Relaxed surfaces of Ti5GaSb3 (P63/mcm)

Miller indices refer to the conventional cell with roughly a = 8.2 Å, c = 5.5 Å. A slab's termination, or an adsorbate's site, needn't be the most stable one. Unless it was free, the lattice is the bulk crystal's, which may come from another functional.

A (10-10) slab (4 Ga, 12 Sb and 20 Ti atoms), relaxed in r2SCAN:
36
Lattice="5.5025 0 0 0 8.2054 0 0 0 27.3294" pbc="T T F"
Sb 4.127 1.734 7.219
Sb 1.376 6.471 7.219
Ti 0 4.103 7.947
Ti 2.751 4.103 7.947
Ti 1.376 1.17 8.145
Ti 4.127 7.035 8.145
Ga 0 0 10.022
Ga 2.751 0 10.022
Ti 4.127 2.225 10.116
Ti 1.376 5.981 10.116
Sb 1.376 3.153 10.18
Sb 4.127 5.052 10.18
Ti 1.376 1.06 12.014
Ti 4.127 7.146 12.014
Ti 0 4.103 12.518
Ti 2.751 4.103 12.518
Sb 4.127 1.606 12.872
Sb 1.376 6.599 12.872
Sb 1.376 2.497 14.457
Sb 4.127 5.709 14.457
Ti 0 0 14.811
Ti 2.751 0 14.811
Ti 4.127 3.043 15.316
Ti 1.376 5.162 15.316
Sb 4.127 0.949 17.149
Sb 1.376 7.256 17.149
Ti 1.376 1.878 17.214
Ti 4.127 6.327 17.214
Ga 0 4.103 17.308
Ga 2.751 4.103 17.308
Ti 4.127 2.933 19.185
Ti 1.376 5.273 19.185
Ti 0 0 19.383
Ti 2.751 0 19.383
Sb 1.376 2.368 20.111
Sb 4.127 5.837 20.111

A (11-22) slab (10 Ga, 30 Sb and 50 Ti atoms), relaxed in r2SCAN:
90
Lattice="9.8796 0 0 0 14.2121 0 0 0 25.1073" pbc="T T F"
Sb 0.127 0 7.363
Ga 1.941 7.106 7.364
Ga 7.113 0 7.454
Sb 9.571 4.431 7.562
Sb 9.571 9.782 7.562
Ti 5.299 1.802 7.826
Ti 5.299 12.41 7.826
Sb 3.894 4.295 7.914
Sb 3.894 9.917 7.914
Ti 1.707 2.366 8.098
Ti 6.779 4.572 8.14
Ti 6.779 9.64 8.14
Ti 1.707 11.846 8.098
Ti 4.389 7.106 8.203
Ti 9.409 7.106 8.219
Sb 3.329 0 8.349
Ti 8.417 2.054 8.659
Ti 8.417 12.158 8.659
Sb 6.878 7.106 9.348
Ti 1.734 5.23 9.597
Ti 1.734 8.982 9.597
Ti 1.115 0 10.146
Ti 5.792 0 10.159
Ti 3.387 2.355 10.204
Sb 6.267 2.762 10.171
Sb 6.267 11.45 10.171
Ti 3.387 11.858 10.204
Ga 8.377 0 10.266
Ti 8.335 4.766 10.294
Ti 8.335 9.446 10.294
Ga 3.338 7.106 10.417
Sb 0.55 2.796 10.546
Sb 0.55 11.416 10.546
Ti 5.165 5.241 10.713
Ti 5.165 8.971 10.713
Sb 0.096 7.106 10.922
Sb 3.445 0 11.843
Ti 8.195 1.912 12.071
Ti 8.195 12.301 12.071
Sb 2.86 4.389 12.221
Sb 2.86 9.823 12.221
Ti 7.546 7.106 12.281
Ga 0 0 12.554
Ti 4.94 2.394 12.554
Ti 0 4.741 12.554
Ga 4.94 7.106 12.554
Ti 0 9.471 12.554
Ti 4.94 11.818 12.554
Ti 2.334 7.106 12.826
Sb 7.019 4.389 12.886
Sb 7.019 9.823 12.886
Ti 1.684 1.912 13.036
Ti 1.684 12.301 13.036
Sb 6.435 0 13.264
Sb 9.784 7.106 14.186
Ti 4.714 5.241 14.394
Ti 4.714 8.971 14.394
Sb 9.33 2.796 14.562
Sb 9.33 11.416 14.562
Ga 6.542 7.106 14.69
Ga 1.503 0 14.841
Ti 1.544 4.766 14.813
Ti 1.544 9.446 14.813
Ti 4.088 0 14.948
Ti 6.492 2.355 14.903
Sb 3.612 2.762 14.936
Sb 3.612 11.45 14.936
Ti 6.492 11.858 14.903
Ti 8.765 0 14.961
Ti 8.145 5.23 15.511
Ti 8.145 8.982 15.511
Sb 3.001 7.106 15.759
Ti 1.463 2.054 16.448
Ti 1.463 12.158 16.448
Sb 6.55 0 16.758
Ti 0.47 7.106 16.888
Ti 5.491 7.106 16.904
Ti 8.172 2.366 17.01
Ti 3.1 4.572 16.967
Ti 3.1 9.64 16.967
Ti 8.172 11.846 17.01
Sb 5.986 4.295 17.193
Sb 5.986 9.917 17.193
Ti 4.58 1.802 17.281
Ti 4.58 12.41 17.281
Sb 0.308 4.431 17.546
Sb 0.308 9.782 17.546
Ga 2.766 0 17.654
Sb 9.753 0 17.744
Ga 7.939 7.106 17.743

A (0001) slab (8 Ga, 24 Sb and 40 Ti atoms), relaxed in r2SCAN:
72
Lattice="8.2054 0 0 0 14.2121 0 0 0 25.705" pbc="T T F"
Ga 0.758 14.206 7.129
Ti 0.012 4.712 7.629
Ti 4.007 11.867 7.637
Sb 7.26 7.164 8.423
Sb 6.621 11.41 8.412
Sb 3.238 0.102 8.548
Sb 6.533 2.735 8.472
Sb 2.595 4.352 8.452
Sb 2.458 9.775 8.457
Ti 1.036 2.013 8.871
Ti 5.268 5.21 8.933
Ti 1.841 7.042 8.926
Ti 5.168 9.051 8.93
Ti 1.164 12.264 8.884
Ti 6.045 14.145 8.92
Ti 4.109 2.39 10.023
Ti 8.182 9.47 9.973
Ga 0.051 0.002 10.116
Ti 8.197 4.757 10.127
Ga 4.082 7.104 10.077
Ti 4.1 11.833 10.143
Ti 7.078 12.293 11.439
Sb 5.022 0.023 11.492
Ti 7.112 1.927 11.464
Sb 1.622 2.77 11.478
Sb 5.684 4.323 11.501
Ti 2.98 5.206 11.475
Sb 0.878 7.137 11.485
Ti 6.3 7.093 11.456
Ti 3 9.022 11.47
Sb 5.723 9.865 11.495
Sb 1.573 11.422 11.479
Ti 2.242 14.205 11.496
Ti 0.003 4.735 12.848
Ga 0.003 14.206 12.846
Ti 4.1 2.371 12.857
Ga 4.099 7.112 12.859
Ti 0.002 9.475 12.855
Ti 4.101 11.843 12.85
Ti 6.008 0.013 14.249
Ti 1.122 1.9 14.23
Sb 6.624 2.784 14.204
Sb 2.481 4.336 14.227
Ti 5.196 5.179 14.241
Ti 1.86 7.114 14.209
Sb 7.286 7.083 14.213
Sb 2.529 9.896 14.226
Sb 6.585 11.453 14.21
Ti 1.103 12.296 14.235
Sb 3.225 14.181 14.22
Ti 5.23 9.025 14.266
Ga 0.021 0.002 15.628
Ti 4.111 2.349 15.578
Ga 4.052 7.105 15.589
Ti 0.003 9.485 15.562
Ti 8.199 4.716 15.682
Ti 4.126 11.848 15.732
Ti 2.262 0.064 16.779
Ti 7.04 1.896 16.772
Ti 3.067 5.093 16.834
Ti 6.263 7.173 16.785
Ti 2.939 9.055 16.821
Ti 7.14 12.267 16.775
Sb 5.775 4.371 17.233
Sb 0.865 7.004 17.157
Sb 1.645 11.543 17.249
Sb 1.508 2.755 17.253
Sb 5.687 9.908 17.293
Sb 5.048 14.154 17.282
Ti 4.09 2.394 18.076
Ti 0.096 9.452 18.068
Ga 3.345 7.112 18.576

A (11-20) slab (6 Ga, 18 Sb and 30 Ti atoms), relaxed in r2SCAN:
54
Lattice="5.5025 0 0 0 14.2121 0 0 0 26.7006" pbc="T T F"
Sb 4.127 4.186 7.647
Sb 4.127 10.026 7.647
Ti 1.376 0 7.711
Sb 4.127 0 8.053
Ti 1.376 4.784 8.245
Ti 1.376 9.428 8.245
Ga 0.071 7.106 8.822
Ga 2.68 7.106 8.822
Ti 0.037 2.303 9.325
Ti 2.714 2.303 9.325
Ti 0.037 11.909 9.325
Ti 2.714 11.909 9.325
Ti 4.127 5.356 10.258
Ti 4.127 8.856 10.258
Sb 1.376 0 10.359
Sb 1.376 4.367 10.877
Sb 1.376 9.845 10.877
Ti 4.127 0 11.062
Ti 1.376 7.106 11.389
Sb 4.127 2.827 11.727
Sb 4.127 11.385 11.727
Ti 1.376 1.966 12.318
Ti 1.376 12.246 12.318
Sb 4.127 7.106 12.417
Ga 0 0 13.35
Ga 2.751 0 13.35
Ti 0 4.772 13.35
Ti 2.751 4.772 13.35
Ti 0 9.44 13.35
Ti 2.751 9.44 13.35
Sb 1.376 7.106 14.284
Ti 4.127 1.966 14.383
Ti 4.127 12.246 14.383
Sb 1.376 2.827 14.974
Sb 1.376 11.385 14.974
Ti 4.127 7.106 15.311
Ti 1.376 0 15.639
Sb 4.127 4.367 15.824
Sb 4.127 9.845 15.824
Sb 4.127 0 16.342
Ti 1.376 5.356 16.443
Ti 1.376 8.856 16.443
Ti 2.788 2.303 17.376
Ti 5.466 2.303 17.376
Ti 2.788 11.909 17.376
Ti 5.466 11.909 17.376
Ga 2.822 7.106 17.878
Ga 5.432 7.106 17.878
Ti 4.127 4.784 18.456
Ti 4.127 9.428 18.456
Sb 1.376 0 18.648
Ti 4.127 0 18.99
Sb 1.376 4.186 19.054
Sb 1.376 10.026 19.054
